CsSnH (P21/m)

CsSnH was modelled from KSnH (P21/m; itself a constructed crystal) by replacing K by Cs.

How was it computed?
The geometry is from HSE06 (our DFT code, 420 eV cutoff) under symmetry constraints. Values from r2SCAN (our DFT code), the hybrid HISS+SOC (our DFT code) and PBEsol+SOC (our DFT code) follow a separate relaxation.

Computing times, on virtual CPUs of a shared AMD EPYC server
Method | k-points | One run
HSE06 (our DFT code) | 5×5×4 | 55 s on 2 CPUs
r2SCAN (our DFT code) | 5×5×4 | 40 s on 1 CPU
PBEsol+SOC (our DFT code) | 5×5×4 | 43 s on 1 CPU
rSCAN (GPAW) | 5×5×4 | not given
TASK (GPAW) | 5×5×4 | not given
HISS+SOC (our DFT code) | 4×4×3 | 2 min on 4 CPUs
One run is the wall time to compute the 6-atom cell from scratch, at fixed geometry with those k-points, plus any analysis of its bands, orbitals and charges, which differs between methods. Semilocal runs correct the energies, forces and stresses of HISS+SOC (our DFT code) for a coarse k-mesh, and a single run's time leaves them out.

HISS is a doubly range-separated hybrid on PBE, with exact exchange only at middle range.

Where are the atoms?
The crystal is monoclinic (P21/m). Its primitive cell in POSCAR format:
CsSnH
1.0
5.9638 0 0.0341
0 4.7355 0
-2.9145 0 7.3311
H Cs Sn
2 2 2
Direct
0.1301 0.75 0.8907
0.8699 0.25 0.1093
0.1601 0.75 0.29
0.8399 0.25 0.71
0.4247 0.75 0.8751
0.5753 0.25 0.1249

Cs has 3 H at 2.97 to 3.09 Å.

What does the calculation predict?
Band gap (eV): HSE06 gives 0.97, r2SCAN gives 0.75, HISS+SOC gives 1.09, PBEsol+SOC gives 0.49
Formation energy (eV/atom): HSE06 gives −0.221, r2SCAN gives −0.290, PBEsol+SOC gives −0.250
Volume per atom (Å³): HSE06 gives 34.59, r2SCAN gives 34.36, HISS+SOC gives 34.06, PBEsol+SOC gives 32.30
Bulk modulus (GPa): PBEsol+SOC gives 12
Harmonic-mean electron mass (m_e): r2SCAN gives 0.203, HISS+SOC gives 0.208, PBEsol+SOC gives 0.179
Harmonic-mean hole mass (m_e): r2SCAN gives 1.44, HISS+SOC gives 1.17, PBEsol+SOC gives 1.11
Shear modulus (GPa): PBEsol+SOC gives 6

In HSE06 the gap is indirect. The machine-learned potential SevenNet-0+D3(BJ) has no result, as it relaxes the parent to another structure.

What is known of its stability?
At 0 K, HSE06 finds no imaginary vibration at the zone centre.